Relaxed structures from a DFT study of the step O-H* + Hf(NMe2)4 → O-Hf(NMe2)3* + HNMe2 on Ge(100)-(2×1), with one OH and one H on each dimer, and every OH on the same side of the row

They can include metastable forms, forms that only their symmetry keeps from distorting, and reference structures, such as a clean host or a free molecule. Many lattices were held, and may come from another functional. Learned potentials proposed many of the starting structures, and made any amorphous part.

A slab (6 C, 56 Ge, 41 H, 1 Hf, 3 N and 4 O atoms), relaxed in r2SCAN+rVV10 with the first 32 atoms held:
111
Lattice="11.3135 0 0 0 11.3135 0 0 0 26" pbc="T T F"
H 3.678 0.85 4.762
H 9.329 0.845 4.75
H 4.81 1.982 4.755
H 10.466 1.981 4.755
H 0.845 3.673 4.75
H 6.507 3.678 4.761
H 1.98 4.81 4.755
H 7.639 4.81 4.755
H 3.673 6.502 4.75
H 9.335 6.507 4.762
H 4.809 7.638 4.755
H 10.467 7.639 4.755
H 0.85 9.335 4.762
H 6.502 9.33 4.75
H 1.982 10.467 4.755
H 7.637 10.466 4.755
Ge 2.828 0 5.69
Ge 8.485 0 5.69
Ge 0 2.828 5.69
Ge 5.657 2.828 5.69
Ge 2.828 5.657 5.69
Ge 8.485 5.657 5.69
Ge 0 8.485 5.69
Ge 5.657 8.485 5.69
Ge 1.414 1.414 7.104
Ge 7.071 1.414 7.104
Ge 4.243 4.243 7.104
Ge 9.899 4.243 7.104
Ge 1.414 7.071 7.104
Ge 7.071 7.071 7.104
Ge 4.243 9.899 7.104
Ge 9.899 9.899 7.104
Ge 11.291 0.027 8.517
Ge 2.808 2.846 8.515
Ge 8.509 2.808 8.514
Ge 0.022 5.632 8.515
Ge 5.636 5.678 8.516
Ge 2.84 8.473 8.517
Ge 8.466 8.504 8.513
Ge 5.677 11.292 8.515
Ge 7.075 4.24 9.849
Ge 9.901 7.068 9.848
Ge 4.243 1.413 9.854
Ge 1.412 9.915 9.861
Ge 9.907 1.425 10.016
Ge 1.41 4.233 10.01
Ge 4.231 7.068 10
Ge 7.076 9.9 10.003
Ge 2.833 0.01 11.245
Ge 5.668 2.819 11.22
Ge 8.499 5.643 11.223
Ge 11.311 8.486 11.217
Ge 5.651 8.483 11.443
Ge 8.49 0.008 11.461
Ge 0.006 2.831 11.5
Ge 2.82 5.647 11.46
Ge 7.126 6.995 12.738
Ge 1.493 1.346 12.827
Ge 7.01 1.482 12.779
Ge 4.303 4.152 12.76
Ge 9.832 4.327 12.814
Ge 1.337 7.136 12.76
Ge 9.965 9.837 12.767
Ge 4.189 9.961 12.77
Ge 5.17 0.488 14.043
Ge 6.177 5.128 13.998
Ge 10.773 6.235 14.039
Ge 8.978 7.974 13.993
Ge 2.349 8.96 14.024
Ge 0.568 10.715 14.014
Ge 3.414 2.278 14.064
Ge 7.954 3.349 14.05
H 10.957 2.488 15.338
H 0.765 3.854 15.414
H 5.538 0.11 15.496
H 8.29 2.979 15.515
H 11.132 5.994 15.513
H 2.694 8.603 15.488
O 5.78 5.71 15.675
O 8.496 8.471 15.672
O 0.151 11.056 15.703
O 3.225 2.827 15.756
C 0.089 3.228 16.019
H 7.809 7.877 16.001
H 5.165 5.096 16.096
H 2.392 2.519 16.201
H 10.588 3.874 16.381
H 8.497 10.833 16.655
H 7.562 1.001 16.974
N 0.801 2.57 17.104
C 8.234 0.252 17.423
Hf 0.03 0.671 17.397
H 2.701 11.073 17.438
H 1.98 4.249 17.628
N 9.421 0.873 17.977
C 1.287 3.528 18.085
H 7.659 11.038 18.2
H 0.463 4.105 18.535
C 2.512 10.824 18.492
H 8.474 2.665 18.608
H 2.684 9.743 18.608
H 1.819 3.004 18.883
N 1.166 11.207 18.88
C 9.114 1.857 18.997
H 3.273 0.039 19.086
H 10.032 2.322 19.382
H 8.591 1.404 19.854
C 0.881 10.898 20.262
H 0.979 9.821 20.467
H 11.173 11.195 20.517
H 1.569 0.109 20.944

A slab (6 C, 56 Ge, 41 H, 1 Hf, 3 N and 4 O atoms), relaxed in rev-vdW-DF2 with the first 32 atoms held:
111
Lattice="11.3135 0 0 0 11.3135 0 0 0 26" pbc="T T F"
H 3.678 0.85 4.762
H 9.329 0.845 4.75
H 4.81 1.982 4.755
H 10.466 1.981 4.755
H 0.845 3.673 4.75
H 6.507 3.678 4.761
H 1.98 4.81 4.755
H 7.639 4.81 4.755
H 3.673 6.502 4.75
H 9.335 6.507 4.762
H 4.809 7.638 4.755
H 10.467 7.639 4.755
H 0.85 9.335 4.762
H 6.502 9.33 4.75
H 1.982 10.467 4.755
H 7.637 10.466 4.755
Ge 2.828 0 5.69
Ge 8.485 0 5.69
Ge 0 2.828 5.69
Ge 5.657 2.828 5.69
Ge 2.828 5.657 5.69
Ge 8.485 5.657 5.69
Ge 0 8.485 5.69
Ge 5.657 8.485 5.69
Ge 1.414 1.414 7.104
Ge 7.071 1.414 7.104
Ge 4.243 4.243 7.104
Ge 9.899 4.243 7.104
Ge 1.414 7.071 7.104
Ge 7.071 7.071 7.104
Ge 4.243 9.899 7.104
Ge 9.899 9.899 7.104
Ge 11.295 0.022 8.559
Ge 2.81 2.846 8.556
Ge 8.505 2.808 8.554
Ge 0.021 5.638 8.553
Ge 5.637 5.676 8.558
Ge 2.835 8.476 8.559
Ge 8.466 8.504 8.555
Ge 5.674 11.298 8.555
Ge 4.246 1.419 9.941
Ge 7.071 4.236 9.934
Ge 9.905 7.073 9.931
Ge 1.413 9.915 9.956
Ge 9.904 1.42 10.084
Ge 1.411 4.239 10.077
Ge 4.227 7.066 10.071
Ge 7.071 9.903 10.074
Ge 8.51 5.632 11.336
Ge 2.844 0.011 11.373
Ge 5.665 2.824 11.362
Ge 11.304 8.49 11.357
Ge 5.643 8.486 11.546
Ge 8.483 0.007 11.569
Ge 0.007 2.832 11.588
Ge 2.82 5.648 11.576
Ge 7.012 1.472 12.943
Ge 4.286 4.155 12.938
Ge 7.126 6.994 12.861
Ge 1.337 7.129 12.927
Ge 9.946 9.845 12.938
Ge 4.191 9.952 12.938
Ge 1.49 1.363 12.962
Ge 9.845 4.31 12.957
Ge 7.979 3.331 14.25
Ge 6.185 5.142 14.186
Ge 10.784 6.198 14.232
Ge 8.966 7.955 14.191
Ge 2.335 8.965 14.233
Ge 0.545 10.762 14.193
Ge 5.171 0.481 14.255
Ge 3.387 2.287 14.277
H 5.569 0.085 15.721
H 8.356 2.947 15.727
H 11.153 5.89 15.706
H 2.707 8.579 15.707
O 0.09 11.249 15.85
O 5.831 5.832 15.864
O 8.43 8.43 15.888
O 3.171 2.896 15.96
H 10.981 3.078 16.239
H 7.717 7.826 16.176
H 5.233 5.233 16.352
H 2.413 2.496 16.482
H 0.946 4.254 16.635
C 0.265 3.497 17.072
H 8.608 10.73 17.05
H 2.827 10.992 17.438
H 7.663 0.869 17.517
Hf 0.14 0.556 17.693
N 1.017 2.444 17.754
H 10.88 4.027 17.754
C 8.368 0.093 17.887
H 2.831 9.393 18.232
N 9.572 0.691 18.443
C 2.655 10.476 18.404
H 2.531 3.742 18.499
H 7.827 10.809 18.651
C 1.805 2.985 18.858
N 1.316 10.743 18.91
H 3.437 10.837 19.105
H 8.612 2.4 19.281
H 2.367 2.181 19.358
C 9.295 1.572 19.566
H 1.162 3.481 19.617
H 10.226 2.027 19.952
H 1.159 8.987 20.099
C 1.058 10.09 20.178
H 8.819 1.024 20.406
H 0.036 10.312 20.524
H 1.77 10.428 20.961

A slab (6 C, 56 Ge, 41 H, 1 Hf, 3 N and 4 O atoms), relaxed in PBEsol with the first 32 atoms held:
111
Lattice="11.3135 0 0 0 11.3135 0 0 0 26" pbc="T T F"
H 3.678 0.85 4.762
H 9.329 0.845 4.75
H 4.81 1.982 4.755
H 10.466 1.981 4.755
H 0.845 3.673 4.75
H 6.507 3.678 4.761
H 1.98 4.81 4.755
H 7.639 4.81 4.755
H 3.673 6.502 4.75
H 9.335 6.507 4.762
H 4.809 7.638 4.755
H 10.467 7.639 4.755
H 0.85 9.335 4.762
H 6.502 9.33 4.75
H 1.982 10.467 4.755
H 7.637 10.466 4.755
Ge 2.828 0 5.69
Ge 8.485 0 5.69
Ge 0 2.828 5.69
Ge 5.657 2.828 5.69
Ge 2.828 5.657 5.69
Ge 8.485 5.657 5.69
Ge 0 8.485 5.69
Ge 5.657 8.485 5.69
Ge 1.414 1.414 7.104
Ge 7.071 1.414 7.104
Ge 4.243 4.243 7.104
Ge 9.899 4.243 7.104
Ge 1.414 7.071 7.104
Ge 7.071 7.071 7.104
Ge 4.243 9.899 7.104
Ge 9.899 9.899 7.104
Ge 11.29 0.024 8.529
Ge 2.808 2.848 8.525
Ge 8.505 2.803 8.525
Ge 0.026 5.635 8.524
Ge 5.633 5.68 8.527
Ge 2.838 8.472 8.532
Ge 8.464 8.507 8.524
Ge 5.676 11.298 8.526
Ge 4.244 1.42 9.88
Ge 7.067 4.235 9.868
Ge 9.911 7.078 9.866
Ge 1.408 9.912 9.893
Ge 9.898 1.413 10.036
Ge 1.416 4.237 10.028
Ge 4.231 7.069 10.026
Ge 7.072 9.904 10.023
Ge 8.513 5.634 11.228
Ge 2.841 0.006 11.278
Ge 5.659 2.831 11.273
Ge 11.303 8.491 11.278
Ge 0.008 2.823 11.503
Ge 2.826 5.648 11.501
Ge 5.648 8.49 11.476
Ge 8.483 11.31 11.506
Ge 7.15 6.994 12.738
Ge 1.492 1.352 12.843
Ge 6.997 1.478 12.826
Ge 4.298 4.162 12.841
Ge 9.838 4.31 12.818
Ge 1.336 7.13 12.814
Ge 4.185 9.964 12.826
Ge 9.952 9.83 12.856
Ge 6.217 5.145 14.035
Ge 5.144 0.508 14.107
Ge 3.37 2.294 14.14
Ge 7.974 3.341 14.084
Ge 10.789 6.175 14.084
Ge 8.986 7.921 14.071
Ge 2.328 8.974 14.082
Ge 0.559 10.757 14.075
H 11.157 5.817 15.544
H 5.539 0.121 15.568
H 8.347 2.983 15.559
H 2.692 8.607 15.555
O 5.934 5.844 15.71
O 0.17 11.212 15.746
O 3.114 2.885 15.805
O 8.434 8.32 15.767
H 7.703 7.709 15.994
H 5.38 5.238 16.236
H 2.373 2.461 16.346
H 10.892 3.042 16.408
H 0.905 4.207 16.648
C 0.297 3.429 17.158
H 8.8 10.388 17.229
H 2.958 10.958 17.249
Hf 0.278 0.471 17.596
H 7.778 0.467 17.705
N 1.132 2.361 17.687
H 2.966 9.306 17.926
H 11.022 3.932 17.954
C 8.584 11.095 18.049
C 2.796 10.376 18.18
H 2.712 3.624 18.335
N 9.765 0.511 18.455
C 2.02 2.85 18.728
N 1.476 10.61 18.725
H 8.168 10.505 18.894
H 3.596 10.681 18.89
H 2.627 2.025 19.136
H 8.725 2.174 19.28
C 9.507 1.428 19.543
H 1.453 3.31 19.568
H 10.422 1.991 19.817
H 1.336 8.774 19.778
C 1.24 9.87 19.939
H 0.225 10.067 20.322
H 9.159 0.896 20.455
H 1.969 10.144 20.733
